Relaxed structures from a DFT study of an N vacancy near the interface of pseudomorphic Al0.25Ga0.75N on GaN(0001)

They can include metastable forms and reference structures, such as a clean host or a free molecule. Learned potentials proposed many of the starting structures, and made any amorphous part.

A periodic cell (Al40Ga280N319, charge -1), relaxed in HSE06:
639
Lattice="12.7344 11.0283 0 -12.7344 11.0283 0 0 0 25.7721" pbc="T T T"
N -0.009 1.839 0.716
N -4.784 4.59 0.715
N -1.597 4.592 0.714
N 1.582 4.593 0.714
N 4.769 4.593 0.716
N -6.375 7.345 0.676
N -3.19 7.35 0.717
N 6.362 7.349 0.666
N -0.007 7.351 0.667
N 3.177 7.352 0.711
N -11.15 10.105 0.717
N -7.972 10.103 0.725
N -4.781 10.104 0.711
N -1.599 10.109 0.706
N 1.588 10.105 0.708
N 4.768 10.105 0.711
N 7.955 10.105 0.712
N 11.133 10.106 0.713
N -9.562 12.865 0.677
N -6.376 12.866 0.711
N -3.188 12.864 0.663
N -0.008 12.864 0.7
N 3.177 12.862 0.666
N 6.361 12.865 0.713
N 9.544 12.864 0.67
N -4.78 15.619 0.706
N -1.598 15.618 0.7
N 1.583 15.618 0.71
N 4.771 15.617 0.714
N -3.19 18.38 0.709
N -0.007 18.377 0.667
N 3.176 18.378 0.716
Ga -3.189 3.668 1.337
Ga -0.007 3.675 1.35
Ga 3.176 3.67 1.338
Ga -4.786 6.432 1.338
Ga -1.593 6.434 1.335
Ga 1.58 6.435 1.334
Ga 4.774 6.434 1.334
Ga -6.373 9.181 1.335
Ga -3.19 9.19 1.342
Ga -0.007 9.184 1.33
Ga 3.177 9.188 1.345
Ga 6.361 9.181 1.333
Ga 9.544 9.187 1.347
Ga -11.147 11.947 1.339
Ga -7.971 11.949 1.335
Ga -4.778 11.947 1.327
Ga -1.603 11.948 1.33
Ga 1.588 11.947 1.328
Ga 4.764 11.946 1.333
Ga 7.957 11.947 1.335
Ga 11.13 11.948 1.337
Ga -6.372 14.701 1.341
Ga -3.189 14.695 1.33
Ga -0.009 14.699 1.338
Ga 3.177 14.694 1.333
Ga 6.361 14.701 1.349
Ga -4.785 17.459 1.33
Ga -1.594 17.458 1.328
Ga 1.579 17.46 1.334
Ga 4.772 17.46 1.338
Ga -0.008 20.209 1.335
Ga -9.56 9.186 1.353
N -3.187 3.673 3.295
N -0.004 3.675 3.304
N 3.179 3.674 3.296
N -4.781 6.432 3.296
N -1.593 6.433 3.294
N 1.586 6.434 3.293
N 4.773 6.434 3.292
N -9.557 9.188 3.306
N -6.371 9.186 3.294
N -3.186 9.189 3.298
N -0.003 9.187 3.289
N 3.18 9.189 3.299
N 6.364 9.187 3.292
N 9.547 9.189 3.3
N -11.146 11.947 3.297
N -7.966 11.948 3.294
N -4.777 11.947 3.288
N -1.597 11.947 3.289
N 1.59 11.947 3.287
N 4.77 11.947 3.292
N 7.957 11.947 3.294
N 11.136 11.947 3.295
N -6.371 14.704 3.297
N -3.187 14.701 3.289
N -0.004 14.702 3.293
N 3.18 14.7 3.292
N 6.364 14.703 3.303
N -4.781 17.461 3.289
N -1.594 17.46 3.288
N 1.586 17.461 3.292
N 4.773 17.46 3.296
N -0.005 20.215 3.294
Ga -0.004 1.837 3.933
Ga -4.778 4.594 3.932
Ga -1.596 4.595 3.932
Ga 1.589 4.596 3.932
Ga 4.771 4.595 3.928
Ga -6.371 7.351 3.934
Ga -3.187 7.351 3.928
Ga -0.003 7.352 3.932
Ga 3.18 7.35 3.929
Ga 6.364 7.351 3.931
Ga -11.148 10.109 3.932
Ga -7.962 10.109 3.929
Ga -4.779 10.109 3.926
Ga -1.594 10.108 3.925
Ga 1.587 10.109 3.926
Ga 4.773 10.108 3.929
Ga 7.954 10.108 3.929
Ga 11.139 10.109 3.93
Ga -9.555 12.866 3.934
Ga -6.37 12.864 3.925
Ga -3.187 12.865 3.927
Ga -0.003 12.864 3.924
Ga 3.18 12.864 3.93
Ga 6.364 12.864 3.93
Ga 9.547 12.865 3.935
Ga -4.778 15.623 3.925
Ga -1.596 15.622 3.924
Ga 1.589 15.622 3.925
Ga 4.771 15.622 3.93
Ga -3.187 18.378 3.926
Ga -0.004 18.379 3.93
Ga 3.179 18.378 3.931
N -0.001 1.839 5.89
N -4.776 4.596 5.889
N -1.593 4.596 5.889
N 1.591 4.596 5.889
N 4.773 4.596 5.885
N -6.368 7.352 5.889
N -3.184 7.352 5.886
N -0.001 7.352 5.888
N 3.183 7.352 5.887
N 6.366 7.353 5.886
N -11.144 10.111 5.889
N -7.96 10.11 5.886
N -4.777 10.11 5.883
N -1.591 10.109 5.882
N 1.592 10.109 5.883
N 4.775 10.109 5.886
N 7.957 10.11 5.887
N 11.142 10.111 5.887
N -9.552 12.867 5.889
N -6.368 12.866 5.883
N -3.184 12.867 5.883
N 0.001 12.866 5.881
N 3.184 12.866 5.885
N 6.367 12.866 5.887
N 9.55 12.867 5.891
N -4.776 15.625 5.882
N -1.592 15.625 5.881
N 1.593 15.624 5.882
N 4.775 15.624 5.887
N -3.185 18.381 5.883
N 0 18.382 5.886
N 3.183 18.381 5.888
Ga -3.184 3.678 6.527
Ga -0.001 3.677 6.527
Ga 3.183 3.677 6.525
Ga -4.775 6.434 6.525
Ga -1.593 6.434 6.525
Ga 1.591 6.433 6.526
Ga 4.774 6.433 6.524
Ga -9.551 9.192 6.525
Ga -6.368 9.192 6.523
Ga -3.185 9.191 6.519
Ga 0 9.191 6.521
Ga 3.183 9.19 6.523
Ga 6.366 9.191 6.524
Ga 9.55 9.191 6.523
Ga -11.143 11.949 6.527
Ga -7.959 11.948 6.523
Ga -4.776 11.948 6.519
Ga -1.591 11.947 6.517
Ga 1.592 11.946 6.519
Ga 4.776 11.947 6.523
Ga 7.958 11.947 6.525
Ga 11.142 11.948 6.526
Ga -6.368 14.705 6.519
Ga -3.184 14.706 6.517
Ga 0.001 14.705 6.516
Ga 3.184 14.705 6.521
Ga 6.367 14.705 6.525
Ga -4.776 17.462 6.52
Ga -1.593 17.463 6.519
Ga 1.592 17.462 6.521
Ga 4.775 17.462 6.525
Ga -0.001 20.22 6.524
N -3.182 3.679 8.482
N 0.002 3.679 8.485
N 3.186 3.678 8.481
N -4.773 6.436 8.481
N -1.591 6.436 8.481
N 1.594 6.434 8.481
N 4.777 6.434 8.479
N -9.548 9.194 8.482
N -6.366 9.193 8.477
N -3.182 9.191 8.475
N 0.004 9.19 8.475
N 3.186 9.19 8.481
N 6.369 9.192 8.479
N 9.552 9.193 8.48
N -7.957 11.949 8.477
N -4.773 11.949 8.472
N -1.587 11.948 8.471
N 1.598 11.947 8.473
N 4.779 11.948 8.478
N 7.961 11.949 8.481
N -11.14 11.951 8.482
N 11.145 11.95 8.482
N -6.367 14.706 8.475
N -3.181 14.709 8.471
N 0.005 14.708 8.471
N 3.188 14.707 8.476
N 6.37 14.707 8.483
N -4.774 17.465 8.474
N -1.59 17.467 8.473
N 1.595 17.465 8.476
N 4.778 17.465 8.48
N 0.002 20.223 8.479
Ga 0.003 1.84 9.121
Ga -4.772 4.6 9.121
Ga -1.591 4.6 9.122
Ga 1.596 4.597 9.122
Ga 4.778 4.596 9.12
Ga -6.364 7.357 9.118
Ga -3.182 7.355 9.12
Ga 0.002 7.353 9.118
Ga 3.186 7.351 9.12
Ga 6.368 7.353 9.116
Ga -11.141 10.114 9.119
Ga -7.954 10.114 9.121
Ga -4.774 10.112 9.114
Ga -1.589 10.108 9.11
Ga 1.593 10.11 9.116
Ga 4.778 10.111 9.118
Ga 7.959 10.111 9.118
Ga 11.146 10.113 9.118
Ga -9.546 12.868 9.12
Ga -6.365 12.867 9.114
Ga -3.18 12.869 9.105
Ga 0.006 12.868 9.105
Ga 3.187 12.868 9.112
Ga 6.37 12.868 9.118
Ga 9.553 12.869 9.118
Ga -4.775 15.627 9.109
Ga -1.588 15.628 9.105
Ga 1.597 15.627 9.113
Ga 4.777 15.628 9.118
Ga -3.182 18.381 9.115
Ga 0.003 18.384 9.112
Ga 3.187 18.383 9.118
N 0.004 1.84 11.077
N -4.768 4.603 11.077
N -1.591 4.602 11.079
N 1.6 4.598 11.078
N 4.779 4.596 11.075
N 3.189 7.349 11.077
N -6.361 7.36 11.072
N -3.18 7.357 11.076
N 0.004 7.353 11.071
N 6.369 7.354 11.069
N -11.14 10.117 11.074
N -7.949 10.117 11.076
N -4.772 10.115 11.065
N -1.585 10.106 11.061
N 1.595 10.111 11.071
N 4.782 10.112 11.074
N 7.959 10.113 11.075
N 11.148 10.115 11.074
N -9.543 12.869 11.072
N -6.361 12.867 11.065
N -3.173 12.873 11.054
N 0.015 12.869 11.056
N 3.192 12.87 11.064
N 6.373 12.868 11.074
N 9.555 12.871 11.071
N -4.775 15.631 11.06
N -1.582 15.634 11.056
N 1.603 15.631 11.068
N 4.78 15.631 11.073
N -3.181 18.381 11.07
N 0.007 18.388 11.064
N 3.19 18.384 11.072
Ga -3.18 3.679 11.718
Ga 0.004 3.681 11.708
Ga 3.191 3.676 11.721
Ga -4.772 6.443 11.72
Ga -1.589 6.442 11.721
Ga 1.593 6.436 11.719
Ga 4.782 6.431 11.72
Ga -9.543 9.197 11.704
Ga -6.357 9.199 11.723
Ga -3.183 9.2 11.708
Ga 0.003 9.19 11.714
Ga 3.188 9.19 11.704
Ga 6.37 9.188 11.715
Ga 9.554 9.192 11.702
Ga -1.577 11.947 11.686
Ga -11.133 11.954 11.717
Ga -7.949 11.954 11.723
Ga -4.766 11.954 11.704
Ga 1.602 11.95 11.708
Ga 4.78 11.951 11.713
Ga 7.966 11.951 11.715
Ga 11.145 11.953 11.716
Ga -6.36 14.701 11.707
Ga -3.177 14.717 11.686
Ga 0.007 14.709 11.69
Ga 3.19 14.707 11.711
Ga 6.373 14.71 11.704
Ga -4.774 17.463 11.713
Ga -1.583 17.469 11.708
Ga 1.596 17.468 11.71
Ga 4.784 17.47 11.715
Ga 0.006 20.222 11.713
N -9.545 9.198 13.649
N 9.555 9.194 13.649
N -4.721 11.98 13.649
N -1.587 11.959 13.629
N -3.171 14.701 13.629
N 0.013 14.711 13.635
N -3.18 3.648 13.678
N 3.193 3.645 13.68
N 0.003 3.684 13.655
N 4.812 6.443 13.68
N -4.798 6.462 13.679
N -1.564 6.462 13.681
N 1.565 6.452 13.678
N -6.352 9.173 13.68
N -3.185 9.207 13.653
N 0.006 9.157 13.672
N 3.19 9.187 13.651
N 6.371 9.155 13.674
N -11.104 11.973 13.676
N -7.97 11.973 13.68
N 1.639 11.965 13.665
N 4.756 11.965 13.672
N 7.995 11.968 13.674
N 11.117 11.97 13.676
N -6.355 14.696 13.653
N 3.194 14.674 13.669
N 6.375 14.71 13.651
N -4.801 17.481 13.671
N -1.552 17.491 13.664
N 1.569 17.486 13.669
N 4.814 17.489 13.673
N 0.006 20.193 13.671
Al -3.143 12.89 14.205
Ga 0.007 1.846 14.296
Ga -4.772 4.606 14.296
Ga -1.588 4.606 14.298
Ga 1.599 4.595 14.298
Ga 4.796 4.582 14.309
Ga 3.191 7.349 14.297
Al 6.372 7.349 14.28
Al -6.359 7.37 14.283
Ga -3.184 7.379 14.309
Al 0.003 7.357 14.282
Ga -11.134 10.116 14.293
Ga -7.951 10.116 14.299
Ga -4.764 10.149 14.327
Ga -1.591 10.117 14.289
Ga 1.599 10.109 14.29
Ga 4.778 10.108 14.292
Ga 7.964 10.11 14.292
Ga 11.145 10.113 14.292
Al -9.535 12.868 14.284
Ga -6.329 12.858 14.327
Ga 0.014 12.873 14.277
Al 3.195 12.869 14.274
Ga 6.374 12.873 14.292
Al 9.555 12.872 14.28
Ga -4.769 15.619 14.289
Ga -1.579 15.631 14.277
Ga 1.599 15.629 14.285
Ga 4.785 15.632 14.292
Ga -3.179 18.383 14.289
Al 0.008 18.389 14.274
Ga 3.191 18.391 14.292
N -3.044 12.945 16.037
N 6.371 7.346 16.174
N -6.364 7.369 16.173
N 0.001 7.356 16.176
N -11.113 10.1 16.247
N -7.994 10.093 16.246
N -1.622 10.101 16.245
N 1.629 10.088 16.247
N 4.749 10.089 16.248
N 7.989 10.092 16.247
N 11.11 10.096 16.248
N -9.539 12.865 16.174
N 0.047 12.911 16.228
N 3.203 12.868 16.167
N 6.374 12.906 16.247
N 9.552 12.873 16.174
N -4.798 15.598 16.244
N -1.528 15.637 16.228
N 1.579 15.615 16.239
N 4.814 15.614 16.246
N -3.182 18.416 16.245
N 0.01 18.395 16.167
N 3.187 18.421 16.245
N 0.001 1.881 16.251
N -4.802 4.59 16.251
N -1.563 4.593 16.254
N 1.568 4.577 16.253
N 4.832 4.553 16.269
N -3.189 7.424 16.268
N 3.193 7.376 16.253
N -4.745 10.156 16.274
N -6.313 12.87 16.274
Al -9.55 9.196 16.85
Al 3.187 9.181 16.848
Al 9.549 9.189 16.846
Ga -1.568 11.974 16.813
Ga 1.619 11.952 16.845
Ga -3.148 14.71 16.813
Al 0.017 14.712 16.832
Ga 3.194 14.699 16.847
Al 6.372 14.711 16.848
Ga -1.573 17.478 16.846
Ga 1.59 17.472 16.848
Ga -3.183 3.677 16.854
Al -0.001 3.685 16.852
Ga 3.194 3.66 16.859
Ga 1.584 6.438 16.855
Ga 4.793 6.415 16.859
Ga -4.785 6.457 16.858
Ga -1.596 6.461 16.86
Ga -6.355 9.213 16.861
Al -3.214 9.248 16.884
Ga -0.007 9.191 16.851
Ga 6.369 9.173 16.852
Ga 4.778 11.95 16.85
Ga -11.127 11.959 16.855
Ga -7.937 11.951 16.861
Ga 7.969 11.953 16.851
Ga 11.136 11.956 16.852
Al -6.334 14.649 16.884
Ga -4.779 17.451 16.851
Ga 4.79 17.478 16.853
Ga 0.003 20.219 16.851
Ga -4.566 12.068 17.012
N -0.015 3.689 18.744
N -9.589 9.175 18.741
N 3.181 9.174 18.74
N 9.54 9.182 18.738
N 0.013 14.708 18.726
N 6.368 14.702 18.741
N -3.189 3.642 18.811
N 3.174 3.631 18.816
N 4.815 6.409 18.816
N -4.82 6.457 18.815
N -1.592 6.485 18.817
N 1.547 6.453 18.812
N -6.438 9.104 18.802
N 6.362 9.137 18.809
N -0.023 9.159 18.808
N -3.289 9.29 18.781
N -8.074 11.935 18.803
N -11.142 11.969 18.812
N -1.569 11.973 18.775
N 1.642 11.958 18.803
N 4.749 11.958 18.808
N 7.988 11.961 18.809
N 11.096 11.966 18.808
N -6.337 14.565 18.781
N -3.15 14.709 18.775
N 3.185 14.658 18.805
N -4.816 17.454 18.808
N -1.556 17.492 18.803
N 1.551 17.476 18.806
N 4.791 17.462 18.811
N -0.014 20.183 18.808
Al -3.181 12.867 19.218
Ga -0.02 1.853 19.413
Ga 4.813 4.52 19.416
Ga -4.785 4.599 19.414
Ga -1.601 4.615 19.412
Ga 1.582 4.592 19.414
Al -6.389 7.34 19.416
Ga 3.188 7.337 19.41
Al 6.364 7.33 19.41
Ga -3.229 7.428 19.416
Al -0.016 7.361 19.411
Ga -11.154 10.108 19.413
Ga -8.004 10.088 19.411
Ga -1.64 10.125 19.401
Ga 1.588 10.098 19.405
Ga 4.764 10.095 19.409
Ga 7.958 10.097 19.41
Ga 11.123 10.103 19.41
Al -9.577 12.859 19.417
Ga 0.02 12.877 19.4
Al 3.189 12.859 19.408
Ga 6.367 12.872 19.412
Al 9.542 12.869 19.411
Ga -4.787 15.571 19.401
Ga -1.569 15.629 19.4
Ga 1.589 15.618 19.405
Ga 4.777 15.611 19.412
Ga -3.193 18.373 19.405
Al -0.003 18.384 19.409
Ga 3.173 18.381 19.412
Ga -4.992 10.273 19.489
Ga -6.338 12.6 19.49
N -3.236 12.836 21.179
N -6.386 7.339 21.31
N 6.361 7.344 21.301
N -0.009 7.352 21.302
N -9.575 12.86 21.311
N 3.176 12.859 21.299
N 9.54 12.865 21.302
N -0.01 18.374 21.301
N -0.017 1.876 21.373
N -4.817 4.574 21.374
N -1.57 4.578 21.371
N 1.55 4.575 21.374
N 4.797 4.569 21.376
N -3.196 7.387 21.376
N 3.177 7.383 21.369
N -11.128 10.087 21.375
N -8.016 10.079 21.382
N -1.639 10.086 21.364
N 1.616 10.086 21.365
N 4.737 10.084 21.369
N 7.982 10.086 21.369
N 11.098 10.087 21.37
N -0.011 12.9 21.361
N 6.36 12.899 21.371
N -4.82 15.594 21.364
N -1.567 15.594 21.361
N 1.553 15.598 21.366
N 4.799 15.595 21.372
N -3.192 18.41 21.366
N 3.17 18.409 21.374
N -4.767 10.056 21.454
N -6.411 12.902 21.455
Ga -1.637 11.954 21.923
Ga -3.201 14.661 21.923
Ga -3.192 3.667 21.972
Al -0.011 3.677 21.974
Ga 3.174 3.661 21.975
Ga -4.795 6.438 21.975
Ga -1.597 6.44 21.969
Ga 1.574 6.436 21.97
Ga 4.775 6.427 21.967
Al -9.569 9.182 21.979
Ga -6.395 9.166 21.996
Al -3.198 9.184 21.98
Ga -0.015 9.185 21.965
Al 3.175 9.184 21.968
Ga 6.36 9.172 21.969
Al 9.541 9.182 21.97
Ga -11.154 11.948 21.976
Ga -7.997 11.939 21.996
Ga -4.798 11.936 21.968
Ga 1.586 11.946 21.965
Ga 4.761 11.945 21.97
Ga 7.958 11.947 21.972
Ga 11.123 11.949 21.973
Al -6.382 14.697 21.98
Al -0.008 14.698 21.965
Ga 3.175 14.688 21.971
Al 6.36 14.7 21.974
Ga -4.788 17.45 21.964
Ga -1.596 17.454 21.966
Ga 1.573 17.458 21.971
Ga 4.769 17.456 21.976
Ga -0.014 20.204 21.973
N -3.192 3.633 23.932
N 3.173 3.633 23.936
N -0.01 3.674 23.869
N -4.819 6.449 23.936
N -1.566 6.45 23.93
N 1.549 6.451 23.93
N 4.801 6.45 23.928
N 6.36 9.145 23.928
N -9.568 9.182 23.875
N -3.185 9.182 23.88
N -0.008 9.15 23.925
N 3.176 9.187 23.864
N 9.542 9.185 23.866
N -11.123 11.963 23.936
N -4.746 11.966 23.937
N -1.644 11.969 23.898
N 1.617 11.963 23.924
N 4.733 11.962 23.929
N 7.985 11.963 23.93
N 11.097 11.963 23.932
N -3.192 14.649 23.898
N -6.377 14.709 23.88
N -0.007 14.7 23.86
N 3.175 14.659 23.929
N 6.359 14.699 23.87
N -4.816 17.475 23.925
N -1.567 17.474 23.925
N 1.547 17.474 23.93
N 4.798 17.473 23.936
N -0.013 20.173 23.932
N -6.389 9.14 23.954
N -8.015 11.956 23.954
Ga -0.012 1.841 24.533
Ga -4.788 4.59 24.532
Ga -1.596 4.591 24.531
Ga 1.579 4.591 24.531
Ga 4.771 4.591 24.533
Al -6.379 7.344 24.549
Al 6.36 7.345 24.535
Ga -3.191 7.353 24.534
Al -0.009 7.352 24.536
Ga 3.176 7.354 24.527
Ga -11.152 10.102 24.534
Ga -7.981 10.099 24.544
Ga -4.781 10.102 24.521
Ga -1.605 10.11 24.519
Ga 1.588 10.103 24.525
Ga 4.764 10.101 24.527
Ga 7.955 10.102 24.529
Ga 11.128 10.102 24.53
Al -9.566 12.863 24.549
Ga -6.378 12.868 24.521
Al -3.194 12.861 24.533
Ga -0.016 12.865 24.512
Al 3.174 12.861 24.536
Ga 6.359 12.867 24.53
Al 9.542 12.863 24.541
Ga -4.782 15.612 24.519
Ga -1.601 15.61 24.513
Ga 1.578 15.614 24.527
Ga 4.77 15.614 24.532
Ga -3.192 18.379 24.525
Al -0.011 18.374 24.538
Ga 3.172 18.379 24.533
